Relaxed structures from a DFT study of one Ni atom on free-standing monolayer 1H-MoS2 with one Mo vacancy

They can include metastable forms and reference structures, such as a clean host or a free molecule. Learned potentials proposed many of the starting structures, and made any amorphous part.

A slab (Mo26NiS54, net moment 2 μB), relaxed in r2SCAN+rVV10:
81
Lattice="14.2758 8.2421 0 -14.2758 8.2421 0 0 0 17" pbc="T T F"
S -12.514 7.226 6.78
S -9.448 7.31 6.936
S 3.221 12.77 6.936
S 3.153 1.868 6.964
S -7.897 4.56 6.99
S -4.747 4.566 7.037
S 1.563 4.59 7.029
S 4.752 4.594 7.009
S 7.928 4.59 7.024
S -6.325 7.32 7.001
S -3.173 7.324 7.023
S -0.011 7.324 7.024
S 3.168 7.327 7.012
S 6.346 7.329 7.023
S -7.923 10.081 6.989
S -4.761 10.078 7.012
S -1.602 10.072 7.009
S 1.584 10.064 6.989
S 4.774 10.06 7.001
S 7.948 10.07 7.037
S -3.194 12.836 7.029
S -0.041 12.82 6.964
S -3.157 1.822 7.103
S -1.589 4.573 7.054
S 9.52 7.332 7.054
S -0.008 1.727 7.217
S 12.774 7.385 7.216
Mo -11.089 8.224 8.418
Mo 1.61 13.734 8.419
Mo -9.503 5.487 8.507
Mo -7.921 8.242 8.539
Mo -9.519 10.984 8.541
Mo 0.004 10.994 8.541
Mo 3.178 10.982 8.539
Mo -4.768 2.753 8.617
Mo 1.617 2.788 8.6
Mo -6.344 5.496 8.568
Mo -3.18 5.508 8.597
Mo -0.009 5.508 8.6
Mo 3.165 5.503 8.575
Mo 6.334 5.496 8.576
Mo 9.501 5.497 8.6
Mo -4.762 8.246 8.57
Mo 1.582 8.249 8.565
Mo 4.753 8.244 8.57
Mo 7.916 8.242 8.597
Mo -1.592 8.251 8.576
Mo -6.353 10.989 8.565
Mo -3.183 10.992 8.575
Mo 6.345 10.988 8.568
Mo -1.606 13.691 8.6
Mo -1.594 2.807 8.665
Mo 11.048 8.219 8.665
Ni -0.465 0.268 8.829
S -12.858 7.424 9.829
S -9.558 7.325 10.047
S 3.153 12.857 10.047
S -7.951 4.591 10.107
S 4.748 4.562 10.119
S 7.907 4.566 10.137
S -6.361 7.332 10.118
S 3.166 7.337 10.127
S 6.319 7.323 10.139
S -3.182 7.351 10.139
S 0 7.353 10.136
S -11.099 10.02 10.073
S -7.944 10.063 10.106
S -4.771 10.074 10.127
S -1.576 10.091 10.119
S 1.589 10.09 10.106
S 4.746 10.085 10.118
S 0.048 12.845 10.073
S -3.204 1.85 10.203
S -0.017 1.916 10.219
S -4.778 4.6 10.151
S -1.601 4.645 10.186
S 1.593 4.605 10.158
S 9.452 7.306 10.186
S 12.607 7.298 10.22
S 7.903 10.08 10.151
S -3.191 12.802 10.158

A slab (Mo26NiS54, net moment 2 μB), relaxed in r2SCAN+rVV10:
81
Lattice="14.2758 8.2421 0 -14.2758 8.2421 0 0 0 17" pbc="T T F"
S -0.001 2.045 6.78
S -1.608 4.657 6.936
S 1.606 4.658 6.936
S -4.77 4.593 6.989
S 4.767 4.593 6.989
S 7.938 4.582 7.024
S -9.52 7.312 7.029
S -6.348 7.334 7.012
S 6.346 7.334 7.012
S 9.518 7.312 7.029
S -3.178 7.358 7.001
S -0.001 7.376 6.989
S 3.176 7.358 7.001
S -11.083 10.05 6.965
S 11.081 10.05 6.965
S -7.923 10.072 7.009
S -4.757 10.085 7.023
S -1.582 10.101 7.037
S 1.58 10.101 7.037
S 4.755 10.085 7.023
S 7.921 10.072 7.009
S 6.335 12.824 7.025
S -3.167 12.832 7.054
S 3.165 12.832 7.054
S -0.001 12.85 7.103
S -12.785 7.382 7.217
S 12.782 7.381 7.216
Mo -1.578 2.78 8.419
Mo 1.577 2.78 8.419
Mo -4.754 2.76 8.541
Mo 4.752 2.76 8.541
Mo -3.178 5.515 8.538
Mo -0.001 5.522 8.507
Mo 3.176 5.515 8.539
Mo -9.512 5.491 8.6
Mo -6.342 5.499 8.565
Mo 6.34 5.499 8.565
Mo 9.51 5.491 8.6
Mo -7.929 8.243 8.576
Mo -4.761 8.248 8.57
Mo 4.759 8.248 8.57
Mo 7.927 8.243 8.575
Mo -11.054 8.26 8.601
Mo -1.589 8.254 8.568
Mo 1.587 8.254 8.568
Mo 11.052 8.26 8.6
Mo -6.351 10.991 8.576
Mo -3.181 10.988 8.597
Mo -0.001 10.989 8.618
Mo 3.179 10.988 8.598
Mo 6.349 10.991 8.576
Mo -1.635 13.711 8.666
Mo 1.633 13.711 8.666
Ni -0.001 15.958 8.829
S -0.001 1.649 9.83
S -1.566 4.556 10.046
S 1.564 4.556 10.047
S -3.129 1.873 10.073
S 3.127 1.873 10.074
S -7.909 4.577 10.137
S -4.744 4.584 10.106
S 4.742 4.584 10.107
S 7.907 4.577 10.137
S -6.339 7.327 10.127
S -3.17 7.32 10.118
S -0.001 7.314 10.107
S 3.168 7.321 10.118
S 6.338 7.327 10.127
S -7.952 10.085 10.12
S -4.776 10.064 10.139
S 4.774 10.064 10.139
S 7.95 10.085 10.119
S -9.492 7.331 10.158
S 9.49 7.331 10.158
S -1.596 10.058 10.152
S 1.594 10.057 10.152
S -3.223 12.786 10.187
S -0.001 12.795 10.203
S 3.221 12.786 10.187
S -1.652 15.523 10.22
S 1.649 15.523 10.22

A slab (Mo26NiS54, net moment 2 μB), relaxed in r2SCAN+rVV10:
81
Lattice="14.2758 8.2421 0 -14.2758 8.2421 0 0 0 17" pbc="T T F"
S 3.199 1.847 6.798
S 0.012 1.913 6.782
S -1.598 4.602 6.843
S 1.596 4.642 6.815
S 4.773 4.598 6.849
S -12.613 7.297 6.781
S -9.457 7.304 6.814
S -7.908 10.077 6.849
S 3.186 12.8 6.843
S -4.753 4.559 6.881
S 7.946 4.588 6.892
S -6.324 7.32 6.861
S -3.171 7.335 6.873
S 3.177 7.348 6.861
S 6.356 7.33 6.882
S -0.005 7.351 6.864
S 11.095 10.018 6.927
S -4.75 10.083 6.882
S -1.594 10.088 6.894
S 1.572 10.089 6.881
S 4.766 10.071 6.874
S 7.939 10.061 6.894
S -0.052 12.842 6.926
S 6.364 12.806 6.864
S 9.552 7.323 6.952
S -3.158 12.854 6.952
S 12.85 7.419 7.167
Ni 0.461 0.267 8.174
Mo 1.59 2.804 8.336
Mo -11.053 8.217 8.336
Mo -1.621 2.785 8.401
Mo 4.764 2.751 8.383
Mo -9.506 5.494 8.401
Mo -6.338 5.493 8.425
Mo -3.17 5.5 8.425
Mo 0.005 5.505 8.401
Mo 3.175 5.505 8.403
Mo 6.339 5.493 8.432
Mo -7.921 8.24 8.403
Mo -4.758 8.241 8.43
Mo -1.587 8.247 8.435
Mo 1.587 8.249 8.425
Mo 4.757 8.244 8.43
Mo -6.349 10.986 8.432
Mo 3.178 10.99 8.425
Mo 6.348 10.987 8.435
Mo 1.601 13.688 8.4
Mo 9.498 5.484 8.492
Mo 7.916 8.239 8.461
Mo -3.183 10.979 8.461
Mo -0.009 10.992 8.459
Mo 9.514 10.981 8.459
Mo 11.084 8.221 8.58
Mo -1.615 13.731 8.58
S 0.004 1.726 9.785
S -12.779 7.383 9.785
S 3.152 1.82 9.898
S 1.585 4.571 9.947
S -9.525 7.33 9.947
S -3.158 1.865 10.036
S -7.933 4.587 9.976
S -4.756 4.591 9.991
S -1.568 4.588 9.972
S 4.742 4.564 9.963
S 7.893 4.557 10.01
S -6.351 7.326 9.977
S -3.173 7.324 9.988
S 0.006 7.321 9.976
S 3.169 7.322 9.977
S 6.32 7.318 9.999
S -7.952 10.068 9.963
S -4.779 10.057 9.999
S -1.589 10.062 10.011
S 1.597 10.07 9.991
S 4.756 10.076 9.988
S 7.919 10.078 10.011
S 0.036 12.818 10.035
S 3.189 12.834 9.972
S 9.444 7.307 10.063
S -3.225 12.768 10.063
S 12.509 7.223 10.219

A slab (Mo26NiS54, net moment 2 μB), relaxed in r2SCAN+rVV10:
81
Lattice="14.2758 8.2421 0 -14.2758 8.2421 0 0 0 17" pbc="T T F"
S -7.919 4.576 6.942
S -4.753 4.581 6.942
S -1.581 4.575 6.94
S 1.58 4.575 6.94
S 4.751 4.581 6.943
S 7.916 4.575 6.941
S -9.48 7.319 6.936
S -6.329 7.325 6.941
S -3.163 7.329 6.942
S -0.001 7.331 6.944
S 3.161 7.329 6.943
S 6.326 7.325 6.941
S 9.477 7.319 6.935
S -11.098 10.074 6.944
S -7.926 10.074 6.942
S -4.756 10.074 6.943
S -1.58 10.087 6.942
S 1.579 10.088 6.943
S 4.754 10.074 6.944
S 7.924 10.074 6.941
S 11.096 10.075 6.943
S -3.195 12.818 6.943
S 3.193 12.819 6.944
S -0.001 1.769 6.985
S -12.645 7.328 6.963
S 12.64 7.327 6.958
S -0.001 12.866 6.954
Mo -4.765 2.75 8.499
Mo 4.763 2.75 8.5
Mo -1.602 2.753 8.499
Mo 1.6 2.753 8.5
Mo -9.496 5.492 8.501
Mo -6.335 5.495 8.499
Mo -3.165 5.496 8.499
Mo -0.001 5.493 8.499
Mo 3.163 5.497 8.499
Mo 6.333 5.495 8.5
Mo 9.494 5.492 8.499
Mo -11.042 8.243 8.502
Mo -7.909 8.241 8.5
Mo -4.749 8.242 8.499
Mo 4.747 8.242 8.5
Mo 7.907 8.241 8.499
Mo 11.041 8.243 8.498
Mo -1.582 8.252 8.499
Mo 1.58 8.252 8.5
Mo -6.346 10.989 8.5
Mo -3.173 10.991 8.499
Mo -0.001 11.013 8.5
Mo 3.171 10.991 8.5
Mo 6.344 10.989 8.499
Mo -1.634 13.759 8.499
Mo 1.632 13.759 8.5
Ni -0.001 16.348 8.5
S -0.001 1.771 10.016
S -12.642 7.328 10.042
S 12.643 7.328 10.036
S -0.002 12.866 10.046
S -7.918 4.575 10.058
S -4.752 4.581 10.056
S -1.581 4.576 10.059
S 1.579 4.576 10.059
S 4.751 4.582 10.057
S 7.916 4.575 10.058
S -9.479 7.319 10.065
S -6.328 7.325 10.059
S -3.163 7.329 10.056
S -0.001 7.331 10.054
S 3.161 7.329 10.056
S 6.327 7.325 10.058
S 9.478 7.319 10.063
S -11.098 10.075 10.057
S -7.926 10.074 10.058
S -4.756 10.074 10.056
S -1.581 10.087 10.057
S 1.578 10.087 10.057
S 4.755 10.074 10.056
S 7.924 10.074 10.057
S 11.096 10.074 10.055
S -3.195 12.819 10.056
S 3.192 12.819 10.057

A slab (Mo26NiS54, net moment 2 μB), relaxed in r2SCAN+rVV10:
81
Lattice="14.2758 8.2421 0 -14.2758 8.2421 0 0 0 17" pbc="T T F"
S 12.509 7.223 6.78
S 9.443 7.308 6.936
S -3.225 12.768 6.936
S -3.158 1.865 6.963
S -7.933 4.588 7.024
S -4.757 4.591 7.008
S -1.568 4.588 7.028
S 4.742 4.563 7.036
S 7.893 4.557 6.989
S -6.351 7.326 7.023
S -3.173 7.324 7.011
S 0.006 7.321 7.023
S 3.168 7.322 7.022
S 6.32 7.318 7
S -7.953 10.068 7.036
S -4.779 10.058 7.001
S -1.589 10.062 6.988
S 1.597 10.07 7.009
S 4.756 10.075 7.012
S 7.918 10.078 6.988
S 0.037 12.818 6.965
S 3.189 12.833 7.03
S 3.152 1.819 7.103
S 1.585 4.571 7.053
S -9.525 7.329 7.054
S 0.004 1.724 7.216
S -12.779 7.383 7.216
Mo 11.084 8.221 8.418
Mo -1.614 13.732 8.419
Mo 9.498 5.484 8.507
Mo 7.916 8.239 8.538
Mo -3.183 10.979 8.538
Mo -0.009 10.991 8.541
Mo 9.514 10.981 8.54
Mo -1.622 2.785 8.599
Mo 4.763 2.751 8.617
Mo -9.506 5.494 8.6
Mo -6.339 5.493 8.575
Mo -3.17 5.5 8.574
Mo 0.005 5.505 8.598
Mo 3.175 5.505 8.596
Mo 6.339 5.493 8.568
Mo -7.921 8.24 8.597
Mo -4.758 8.241 8.57
Mo -1.587 8.246 8.565
Mo 1.587 8.249 8.575
Mo 4.757 8.243 8.569
Mo -6.349 10.986 8.568
Mo 3.178 10.99 8.575
Mo 6.348 10.987 8.565
Mo 1.601 13.688 8.601
Mo 1.589 2.804 8.665
Mo -11.053 8.217 8.666
Ni 0.461 0.266 8.828
S 12.852 7.421 9.83
S 9.553 7.323 10.046
S -3.158 12.854 10.047
S -4.753 4.559 10.118
S 7.946 4.588 10.107
S -6.324 7.32 10.139
S -3.171 7.335 10.126
S 3.177 7.348 10.138
S 6.356 7.33 10.117
S -0.005 7.351 10.136
S 11.094 10.018 10.072
S -4.75 10.083 10.118
S -1.594 10.087 10.106
S 1.571 10.088 10.119
S 4.766 10.071 10.127
S 7.939 10.061 10.106
S -0.053 12.842 10.074
S 6.364 12.805 10.136
S 3.199 1.848 10.202
S 0.012 1.914 10.218
S -1.598 4.602 10.156
S 1.596 4.642 10.185
S 4.773 4.598 10.151
S -12.612 7.296 10.22
S -9.457 7.304 10.187
S -7.908 10.078 10.151
S 3.186 12.799 10.158
